Relaxed structures: KIn2CSb

Biaxial strain was applied to KIn2CSb in the (001) plane. Positive strain is tensile. Indices refer to the conventional cell of the ordered crystal (P4mm). The atoms and the rest of the lattice relaxed, so that the only stress is the imposed one.

KIn2CSb (P4mm), -1.5% biaxial strain in the (001) plane, relaxed in r2SCAN (VASP):
{"group": "P4mm", "cell": {"a": 4.535, "c": 6.835}, "sites": [["C", "1b", 0.5, 0.5, 0.3491], ["In", "2c", 0, 0.5, 0.4253], ["K", "1b", 0.5, 0.5, 0.9173], ["Sb", "1a", 0, 0, 0.7005]]}

KIn2CSb (P4mm), -1.5% biaxial strain in the (001) plane, relaxed in PBE (Quantum ESPRESSO):
{"group": "P4mm", "cell": {"a": 4.596, "c": 6.87}, "sites": [["C", "1b", 0.5, 0.5, 0.3507], ["In", "2c", 0, 0.5, 0.4246], ["K", "1b", 0.5, 0.5, 0.9186], ["Sb", "1a", 0, 0, 0.6991]]}

KIn2CSb (P4mm), +1.5% biaxial strain in the (001) plane, relaxed in r2SCAN (VASP):
{"group": "P4mm", "cell": {"a": 4.673, "c": 6.534}, "sites": [["C", "1b", 0.5, 0.5, 0.366], ["In", "2c", 0, 0.5, 0.4215], ["K", "1b", 0.5, 0.5, 0.9094], ["Sb", "1a", 0, 0, 0.6992]]}

KIn2CSb (P4mm), +1.5% biaxial strain in the (001) plane, relaxed in PBE (Quantum ESPRESSO):
{"group": "P4mm", "cell": {"a": 4.736, "c": 6.603}, "sites": [["C", "1b", 0.5, 0.5, 0.3655], ["In", "2c", 0, 0.5, 0.4213], ["K", "1b", 0.5, 0.5, 0.9112], ["Sb", "1a", 0, 0, 0.6982]]}

KIn2CSb (P4mm), +3% biaxial strain in the (001) plane, relaxed in r2SCAN (VASP):
{"group": "P4mm", "cell": {"a": 4.742, "c": 6.432}, "sites": [["C", "1b", 0.5, 0.5, 0.3714], ["In", "2c", 0, 0.5, 0.4205], ["K", "1b", 0.5, 0.5, 0.9069], ["Sb", "1a", 0, 0, 0.6981]]}

KIn2CSb (P4mm), +3% biaxial strain in the (001) plane, relaxed in PBE (Quantum ESPRESSO):
{"group": "P4mm", "cell": {"a": 4.806, "c": 6.501}, "sites": [["C", "1b", 0.5, 0.5, 0.3707], ["In", "2c", 0, 0.5, 0.4204], ["K", "1b", 0.5, 0.5, 0.9086], ["Sb", "1a", 0, 0, 0.6973]]}

KIn2CSb (P4mm), +3% biaxial strain in the (001) plane, other dimensions held, relaxed in r2SCAN (VASP):
{"group": "P4mm", "cell": {"a": 4.742, "c": 6.662}, "sites": [["C", "1b", 0.5, 0.5, 0.3708], ["In", "2c", 0, 0.5, 0.4224], ["K", "1b", 0.5, 0.5, 0.911], ["Sb", "1a", 0, 0, 0.6909]]}

KIn2CSb (P4mm), +3% biaxial strain in the (001) plane, other dimensions held, relaxed in PBE (Quantum ESPRESSO):
{"group": "P4mm", "cell": {"a": 4.806, "c": 6.721}, "sites": [["C", "1b", 0.5, 0.5, 0.3702], ["In", "2c", 0, 0.5, 0.4222], ["K", "1b", 0.5, 0.5, 0.9126], ["Sb", "1a", 0, 0, 0.6904]]}
